Relaxed point defects in MgZn3S4 (P-43m)

Each is one defect in a periodic cell, named by the atoms that it adds and removes. Nearby atoms may have rearranged, and its site needn't be the most stable one. Unless it was free, the lattice is the bulk crystal's, which may come from another functional.

Zn in place of one S atom (Mg8S31Zn25, charge +4), relaxed in r2SCAN+rVV10:
64
Lattice="10.8781 0 0 0 10.8781 0 0 0 10.8781" pbc="T T T"
S 6.861 1.317 1.314
S 4.008 4.006 1.335
S 9.404 4.066 1.318
S 1.318 6.866 1.321
S 4.062 9.407 1.311
S 6.818 6.822 1.378
S 9.453 9.452 1.407
Zn 2.681 5.707 2.648
Zn 5.72 2.661 2.673
Zn 8.111 5.465 2.7
Zn 5.463 8.114 2.699
Zn 10.815 8.111 2.7
Zn 8.111 10.812 2.693
Zn 2.869 2.874 2.873
Zn 10.353 3.019 3.014
Zn 3.006 10.355 3
S 4.008 1.338 4.008
S 1.333 4.011 4.004
S 6.826 4.048 4.046
S 4.037 6.833 4.039
S 9.451 6.804 4.023
S 6.804 9.452 4.02
S 9.403 1.321 4.06
S 1.314 9.418 4.065
Mg 5.429 5.441 5.435
Zn 8.133 8.13 5.433
Zn 8.115 2.704 5.463
Mg 10.776 5.52 5.519
Zn 2.696 8.114 5.457
Mg 5.523 10.769 5.523
Mg 10.824 10.839 5.452
Zn 2.684 2.653 5.708
S 6.819 1.382 6.817
S 4.041 4.045 6.831
S 9.452 4.025 6.804
S 1.376 6.824 6.819
S 6.812 6.813 6.81
S 4.02 9.45 6.801
S 9.45 9.454 6.822
S 1.318 1.324 6.861
Zn 5.466 2.703 8.113
Zn 10.818 2.703 8.11
Zn 8.131 5.435 8.127
Zn 2.694 5.462 8.109
Zn 5.436 8.13 8.128
Zn 10.846 8.134 8.129
Zn 2.693 10.811 8.104
Zn 8.132 10.851 8.127
S 4.061 1.317 9.403
S 9.453 1.41 9.448
S 1.315 4.071 9.414
S 4.021 6.801 9.448
S 9.449 6.826 9.448
S 6.825 9.453 9.448
S 6.804 4.023 9.453
S 1.405 9.454 9.451
Zn 3.008 3.008 10.351
Mg 10.589 10.592 10.59
Zn 8.113 2.696 10.811
Mg 5.521 5.523 10.772
Mg 10.823 5.457 10.834
Zn 2.694 8.106 10.807
Zn 8.132 8.132 10.846
Mg 5.448 10.829 10.824

Zn in place of one S atom (Mg8S31Zn25, charge -4), loosely relaxed in r2SCAN+rVV10:
64
Lattice="10.8781 0 0 0 10.8781 0 0 0 10.8781" pbc="T T T"
Zn 8.292 2.614 0.022
Mg 0.064 5.35 0.017
Mg 0.319 0.375 0.372
S 9.546 9.419 1.32
S 6.807 1.38 1.371
S 4.109 4.053 1.363
S 9.315 4.235 1.356
S 1.45 6.779 1.38
S 6.795 6.879 1.363
S 4.095 9.431 1.384
Zn 10.141 2.093 2.102
Zn 1.572 2.088 2.15
Zn 2.186 10.682 2.285
Zn 8.278 0.018 2.608
Zn 5.399 2.719 2.716
Zn 2.818 5.379 2.728
Zn 8.057 5.512 2.735
Zn 10.875 8.089 2.679
Zn 5.473 8.198 2.721
S 4.108 1.372 4.046
S 6.887 9.5 4.018
S 6.802 4.075 4.065
S 9.461 6.81 4.066
S 4.131 6.862 4.057
S 1.358 9.287 4.116
S 9.293 1.355 4.231
S 1.55 4.224 4.215
Mg 0.08 0.038 5.314
Mg 5.467 0.006 5.402
Zn 2.817 2.736 5.37
Zn 8.2 8.203 5.431
Zn 8.048 2.743 5.51
Mg 0.035 5.481 5.477
Mg 5.469 5.472 5.473
Zn 2.769 8.105 5.459
S 1.451 1.39 6.773
S 9.46 4.068 6.806
S 4.071 9.491 6.827
S 9.548 9.508 6.801
S 6.792 1.369 6.883
S 4.128 4.061 6.865
S 1.405 6.887 6.888
S 6.878 6.862 6.861
Zn 0.002 2.685 8.089
Zn 2.762 5.455 8.111
Zn 8.202 10.869 8.128
Zn 2.714 0.005 8.198
Zn 5.463 2.719 8.204
Zn 8.194 5.43 8.203
Zn 0.048 8.233 8.21
Zn 5.451 8.181 8.174
S 1.361 4.109 9.308
S 9.553 1.325 9.414
S 4.078 1.396 9.443
S 6.886 4.016 9.503
S 4.068 6.835 9.481
S 9.54 6.824 9.488
S 6.855 9.494 9.488
S 1.354 9.566 9.553
Zn 2.214 2.326 10.755
Mg 5.393 0 10.871
Mg 5.465 5.412 10.872
Zn 8.196 8.138 10.866
Zn 2.708 8.206 10.873

Zn in place of one S atom (Mg8S31Zn25, charge -3, atomic moments summing to 0.4 μB), loosely relaxed in r2SCAN+rVV10:
64
Lattice="10.8781 0 0 0 10.8781 0 0 0 10.8781" pbc="T T T"
Mg 5.37 0.019 0.017
Mg 0.036 5.338 0.016
Zn 2.705 8.199 0.006
Zn 8.236 8.194 0.007
Mg 0.31 0.388 0.389
S 4.183 4.081 1.332
S 9.244 4.209 1.319
S 6.855 1.366 1.362
S 1.43 6.774 1.376
S 6.82 6.929 1.377
S 4.041 9.468 1.428
S 9.576 9.485 1.375
Zn 1.497 1.99 1.989
Zn 10.091 2.171 2.164
Zn 2.449 10.849 2.613
Zn 5.443 2.702 2.699
Zn 2.793 5.351 2.691
Zn 8.054 5.523 2.743
Zn 0.017 8.095 2.701
Zn 5.405 8.167 2.724
Zn 8.159 10.785 2.699
S 1.457 3.873 3.869
S 4.178 1.333 4.07
S 6.801 4.069 4.065
S 4.062 6.806 4.056
S 9.506 6.778 4.063
S 1.381 9.317 4.126
S 6.841 9.415 4.071
S 9.245 1.325 4.203
Mg 0.038 0.022 5.33
Zn 2.793 2.693 5.346
Mg 0.136 5.307 5.305
Zn 8.055 2.746 5.519
Mg 5.459 5.465 5.463
Zn 2.742 8.093 5.485
Zn 8.238 8.154 5.459
Mg 5.505 10.857 5.477
S 1.43 1.379 6.772
S 4.06 4.058 6.803
S 9.507 4.064 6.777
S 1.354 6.814 6.812
S 9.538 9.509 6.832
S 6.821 1.379 6.925
S 6.868 6.857 6.853
S 4.052 9.477 6.856
Zn 0.019 2.704 8.097
Zn 2.741 5.486 8.093
Zn 8.238 5.463 8.15
Zn 2.704 0.009 8.198
Zn 8.234 0.009 8.193
Zn 5.404 2.726 8.163
Zn 0.061 8.215 8.207
Zn 5.473 8.19 8.184
S 1.385 4.126 9.322
S 6.841 4.073 9.41
S 4.041 1.431 9.467
S 9.576 1.377 9.483
S 9.538 6.839 9.501
S 4.052 6.86 9.472
S 6.854 9.518 9.517
S 1.353 9.598 9.596
Zn 8.159 2.702 10.78
Mg 5.508 5.484 10.85
Zn 2.465 2.624 10.86

One interstitial Zn atom (Mg16S64Zn49, charge +2), relaxed in r2SCAN+rVV10:
129
Lattice="10.8781 10.8781 0 10.8781 0 -10.8781 0 10.8781 -10.8781" pbc="T T T"
S 12.268 12.268 -20.366
S 14.925 14.923 -20.364
S 17.715 17.713 -20.353
S 20.359 20.357 -20.353
Zn 13.596 13.591 -19.027
S 12.244 9.449 -17.682
S 9.451 12.242 -17.683
S 14.931 12.264 -17.704
S 12.267 14.928 -17.706
S 17.746 14.95 -17.682
S 14.952 17.743 -17.683
S 20.364 17.709 -17.705
S 17.711 20.361 -17.705
Mg 10.866 10.864 -16.303
Mg 16.331 16.33 -16.303
Zn 19.038 19.036 -16.32
Zn 13.599 13.597 -16.099
S 12.267 6.834 -14.923
S 9.481 9.478 -14.924
S 14.915 9.478 -14.919
S 12.245 12.243 -14.888
S 6.836 12.264 -14.923
S 17.716 12.28 -14.919
S 9.481 14.912 -14.919
S 20.361 14.928 -14.923
S 14.953 14.95 -14.888
S 12.282 17.714 -14.92
S 17.717 17.715 -14.924
S 14.931 20.359 -14.923
Zn 8.159 5.443 -13.603
Zn 5.446 8.156 -13.603
Zn 10.875 8.159 -13.603
Zn 8.161 10.872 -13.603
Zn 13.61 10.861 -13.568
Zn 10.863 13.608 -13.568
Zn 16.333 13.585 -13.568
Zn 13.587 16.332 -13.568
S 12.242 4.074 -12.307
S 9.483 6.835 -12.28
S 14.915 6.834 -12.274
S 6.837 9.48 -12.279
S 12.264 9.483 -12.274
S 17.708 9.486 -12.269
S 4.076 12.241 -12.307
S 9.485 12.262 -12.274
S 14.924 12.271 -12.267
S 20.36 12.28 -12.275
S 6.836 14.913 -12.275
S 12.274 14.922 -12.267
S 17.712 14.931 -12.274
S 9.489 17.705 -12.269
S 14.934 17.71 -12.274
S 12.281 20.359 -12.275
Mg 5.438 5.436 -10.875
Mg 10.864 5.453 -10.893
Zn 8.16 8.157 -10.891
Zn 13.609 8.19 -10.897
Mg 5.456 10.862 -10.893
Mg 10.88 10.878 -10.875
Mg 16.316 10.879 -10.874
Zn 8.191 13.608 -10.897
Zn 13.599 13.596 -10.869
Zn 19.005 13.586 -10.898
Mg 10.882 16.313 -10.873
Zn 13.587 19.004 -10.897
S 9.448 4.075 -9.515
S 6.837 6.835 -9.494
S 12.242 6.868 -9.514
S 4.077 9.447 -9.514
S 9.482 9.48 -9.493
S 14.922 9.488 -9.483
S 6.87 12.241 -9.514
S 12.271 12.269 -9.488
S 17.707 12.273 -9.484
S 9.49 14.92 -9.483
S 14.927 14.924 -9.488
S 12.276 17.705 -9.483
Zn 10.658 2.719 -8.163
Zn 13.597 5.657 -8.161
Zn 16.332 8.189 -8.172
Zn 2.721 10.657 -8.161
Zn 13.598 10.89 -8.161
Zn 19.006 10.862 -8.172
Zn 5.659 13.597 -8.163
Zn 10.892 13.597 -8.161
Zn 16.305 13.596 -8.161
Zn 8.19 16.331 -8.172
Zn 13.599 16.303 -8.161
Zn 10.864 19.004 -8.172
Zn 8.127 5.454 -8.149
Zn 5.456 8.126 -8.149
Zn 10.863 8.19 -8.149
Zn 8.191 10.861 -8.148
S 6.827 4.044 -6.835
S 4.047 6.826 -6.834
S 9.483 6.834 -6.842
S 6.837 9.48 -6.841
S 12.273 9.489 -6.834
S 9.492 12.271 -6.834
S 14.928 12.267 -6.831
S 12.269 14.926 -6.831
Zn 13.598 13.597 -5.456
Mg 5.438 0.001 -5.44
Zn 8.128 2.73 -5.427
Mg 0.003 5.435 -5.439
Mg 5.437 5.435 -5.44
Mg 10.822 5.494 -5.38
Zn 2.733 8.126 -5.427
Zn 8.16 8.156 -5.431
Zn 13.587 8.189 -5.427
Mg 5.498 10.819 -5.379
Mg 10.881 10.879 -5.44
Zn 8.191 13.584 -5.427
S 4.044 4.042 -4.051
S 12.275 12.273 -4.051
S 6.832 6.829 -4.048
S 9.487 9.484 -4.048
Zn 5.455 2.73 -2.753
Zn 2.732 5.453 -2.753
Zn 13.587 10.862 -2.753
Zn 10.863 13.585 -2.753
Zn 8.159 5.448 -2.72
Zn 5.45 8.156 -2.72
Zn 10.869 8.157 -2.721
Zn 8.16 10.866 -2.721
Zn 2.719 2.718 -0.221
Mg 5.494 5.492 -0.053
Mg 10.822 10.82 -0.055
Zn 8.159 8.156 -0.013

One Mg vacancy (Mg15S64Zn48, charge -2), relaxed in r2SCAN+rVV10:
127
Lattice="10.8781 10.8781 0 10.8781 0 -10.8781 0 10.8781 -10.8781" pbc="T T T"
Zn 13.519 13.514 -21.703
Zn 19.121 19.114 -21.704
S 12.176 12.168 -20.468
S 20.466 20.458 -20.468
S 14.921 14.911 -20.379
S 17.723 17.712 -20.379
Zn 13.519 10.934 -19.123
Zn 10.943 13.513 -19.122
Zn 21.7 19.114 -19.123
Zn 19.122 21.691 -19.122
Zn 16.301 13.594 -19.041
Zn 13.606 16.291 -19.038
Zn 19.039 16.332 -19.041
Zn 16.343 19.027 -19.038
S 12.274 9.482 -17.73
S 9.492 12.264 -17.732
S 14.923 12.253 -17.723
S 12.262 14.913 -17.72
S 17.718 14.916 -17.717
S 14.929 17.705 -17.715
S 20.38 17.711 -17.722
S 17.721 20.371 -17.721
Mg 10.882 10.873 -16.349
Zn 8.179 13.576 -16.345
Zn 13.607 13.597 -16.346
Zn 19.039 13.593 -16.304
Mg 10.89 16.313 -16.318
Mg 16.324 16.309 -16.322
Zn 13.606 19.027 -16.303
Zn 19.036 19.026 -16.345
Mg 16.321 21.744 -16.318
S 12.28 6.825 -14.931
S 9.491 9.477 -14.937
S 14.93 9.475 -14.931
S 6.838 12.27 -14.93
S 12.278 12.265 -14.937
S 17.726 12.252 -14.92
S 9.486 14.917 -14.929
S 14.928 14.915 -14.926
S 20.38 14.908 -14.92
S 12.264 17.715 -14.918
S 17.717 17.705 -14.926
S 14.918 20.369 -14.918
Zn 10.879 8.146 -13.611
Zn 8.158 10.866 -13.612
Zn 13.61 10.875 -13.611
Zn 5.424 13.576 -13.591
Zn 10.89 13.597 -13.612
Zn 16.345 13.596 -13.607
Zn 8.179 16.331 -13.591
Zn 13.608 16.333 -13.608
Zn 19.037 16.289 -13.607
Zn 16.3 19.027 -13.608
Zn 19.123 10.933 -13.519
Zn 21.7 13.511 -13.519
Zn 10.939 19.115 -13.52
Zn 13.518 21.695 -13.52
S 12.275 4.027 -12.275
S 9.492 6.817 -12.276
S 14.932 6.824 -12.28
S 6.831 9.48 -12.276
S 12.276 9.479 -12.277
S 17.728 9.48 -12.275
S 4.037 12.267 -12.273
S 9.49 12.265 -12.279
S 14.939 12.262 -12.276
S 6.836 14.92 -12.282
S 12.276 14.925 -12.276
S 17.722 14.911 -12.261
S 9.489 17.718 -12.273
S 14.92 17.714 -12.263
S 20.473 12.16 -12.171
S 12.169 20.464 -12.172
Mg 10.883 5.404 -10.88
Zn 8.158 8.146 -10.893
Zn 13.609 8.146 -10.884
Mg 5.416 10.872 -10.882
Mg 10.883 10.872 -10.881
Mg 16.352 10.872 -10.88
Zn 19.124 13.51 -10.945
Zn 8.158 13.597 -10.885
Zn 13.61 13.597 -10.893
Mg 5.445 16.31 -10.875
Mg 10.884 16.338 -10.882
Mg 16.321 16.312 -10.888
Zn 13.518 19.116 -10.943
S 9.491 4.022 -9.49
S 6.838 6.826 -9.487
S 12.278 6.819 -9.491
S 4.035 9.482 -9.489
S 9.488 9.476 -9.489
S 14.936 9.477 -9.491
S 6.832 12.266 -9.492
S 12.279 12.267 -9.489
S 17.734 12.265 -9.49
S 9.49 14.923 -9.492
S 14.929 14.917 -9.486
S 12.274 17.721 -9.489
Zn 8.179 5.414 -8.182
Zn 10.889 8.146 -8.16
Zn 5.425 8.167 -8.182
Zn 8.158 10.875 -8.16
Zn 13.61 10.866 -8.16
Zn 10.88 13.597 -8.16
Zn 16.342 13.576 -8.181
Zn 13.588 16.331 -8.182
S 6.837 4.041 -6.837
S 4.053 6.824 -6.837
S 9.488 6.825 -6.838
S 6.836 9.475 -6.838
S 12.276 9.48 -6.831
S 9.492 12.263 -6.831
S 14.931 12.268 -6.837
S 12.28 14.919 -6.838
Zn 2.71 8.167 -5.467
Mg 5.445 5.432 -5.444
Zn 8.18 8.167 -5.429
Mg 5.446 10.879 -5.443
Mg 10.884 10.872 -5.415
Zn 13.588 13.576 -5.429
Mg 10.876 16.309 -5.443
S 4.051 4.04 -4.053
S 6.837 6.826 -4.054
S 9.488 9.481 -4.036
S 12.274 12.267 -4.036
Zn 2.71 5.414 -2.713
Zn 5.464 8.167 -2.713

One Zn vacancy (Mg16S64Zn47, charge -2), relaxed in r2SCAN+rVV10:
127
Lattice="10.8781 10.8781 0 10.8781 0 -10.8781 0 10.8781 -10.8781" pbc="T T T"
Mg 10.918 10.947 -21.683
Zn 13.558 13.532 -21.694
S 14.94 14.923 -20.372
S 17.715 17.711 -20.371
S 20.358 20.369 -20.365
S 12.248 12.322 -20.318
Zn 13.555 10.946 -19.107
Zn 10.883 8.192 -19.042
Zn 8.198 10.932 -18.977
Zn 16.296 13.593 -19.041
Zn 13.567 16.251 -18.976
Zn 19.037 16.322 -19.038
Zn 16.321 19.032 -19.03
S 9.502 12.307 -17.765
S 12.26 14.881 -17.758
S 12.281 9.497 -17.717
S 14.939 12.261 -17.711
S 17.716 14.924 -17.711
S 14.938 17.714 -17.71
S 20.371 17.711 -17.712
S 17.703 20.352 -17.712
Mg 10.837 10.942 -16.393
Zn 8.206 13.526 -16.388
Zn 13.566 13.662 -16.387
Mg 10.926 16.244 -16.388
Mg 10.878 5.441 -16.311
Zn 8.164 8.174 -16.32
Zn 13.586 8.172 -16.339
Mg 5.45 10.868 -16.312
Zn 19.036 13.597 -16.314
Mg 16.313 16.317 -16.313
Zn 13.599 19.017 -16.321
S 12.279 6.833 -14.924
S 9.506 9.489 -14.936
S 14.928 9.478 -14.926
S 6.829 12.265 -14.921
S 12.283 12.271 -14.949
S 17.714 12.263 -14.923
S 9.486 14.915 -14.941
S 14.936 14.92 -14.917
S 20.369 14.918 -14.92
S 12.26 17.699 -14.935
S 17.721 17.709 -14.923
S 14.918 20.359 -14.921
Zn 10.882 2.714 -13.563
Zn 8.164 5.435 -13.581
Zn 13.586 5.421 -13.586
Zn 10.872 8.154 -13.601
Zn 2.719 10.875 -13.578
Zn 8.163 10.87 -13.62
Zn 13.585 10.887 -13.625
Zn 5.442 13.58 -13.604
Zn 10.885 13.589 -13.64
Zn 16.324 13.605 -13.6
Zn 8.18 16.298 -13.622
Zn 13.6 16.316 -13.618
Zn 10.893 19.034 -13.601
Zn 16.319 19.033 -13.601
S 12.283 4.041 -12.26
S 9.509 6.816 -12.263
S 14.931 6.829 -12.278
S 6.838 9.48 -12.275
S 12.282 9.478 -12.279
S 17.71 9.478 -12.277
S 4.055 12.271 -12.277
S 9.494 12.265 -12.279
S 14.929 12.258 -12.28
S 20.36 12.266 -12.262
S 6.835 14.923 -12.281
S 12.269 14.919 -12.279
S 17.707 14.92 -12.277
S 9.487 17.707 -12.278
S 14.92 17.71 -12.272
S 12.25 20.373 -12.261
Mg 5.45 5.44 -10.884
Zn 8.163 8.136 -10.888
Zn 13.585 8.133 -10.873
Zn 2.719 8.179 -10.883
Mg 5.43 10.871 -10.883
Mg 10.88 10.865 -10.889
Mg 16.328 10.88 -10.873
Zn 8.157 13.588 -10.895
Zn 13.605 13.594 -10.897
Mg 5.437 16.305 -10.875
Mg 10.884 16.319 -10.887
Zn 8.179 19.05 -10.875
Zn 8.203 2.779 -10.819
Mg 10.839 5.359 -10.809
S 6.831 6.833 -9.49
S 12.284 6.809 -9.486
S 4.053 9.479 -9.484
S 9.492 9.476 -9.49
S 14.927 9.474 -9.497
S 6.838 12.265 -9.491
S 12.275 12.264 -9.492
S 17.704 12.265 -9.489
S 9.488 14.92 -9.491
S 14.921 14.921 -9.494
S 12.271 17.71 -9.489
S 9.512 3.984 -9.439
Zn 5.46 2.712 -8.165
Zn 2.727 5.443 -8.168
Zn 8.21 5.369 -8.232
Zn 10.884 8.117 -8.168
Zn 5.442 8.154 -8.179
Zn 8.157 10.863 -8.169
Zn 13.605 10.861 -8.163
Zn 10.882 13.592 -8.165
S 6.829 4.038 -6.841
S 4.051 6.83 -6.831
S 9.488 6.814 -6.839
S 6.835 9.476 -6.833
S 12.269 9.477 -6.837
S 9.49 12.263 -6.834
S 14.922 12.259 -6.832
S 12.273 14.922 -6.834
Mg 5.453 5.422 -5.455
Zn 8.179 8.136 -5.461
Zn 2.726 2.71 -5.437
Mg 5.436 10.88 -5.449
Mg 10.883 10.866 -5.434
S 6.839 6.824 -4.054
S 4.049 4.045 -4.048
S 9.484 9.476 -4.047
S 12.27 12.267 -4.045
Zn 5.446 8.15 -2.73
Zn 8.178 10.884 -2.707
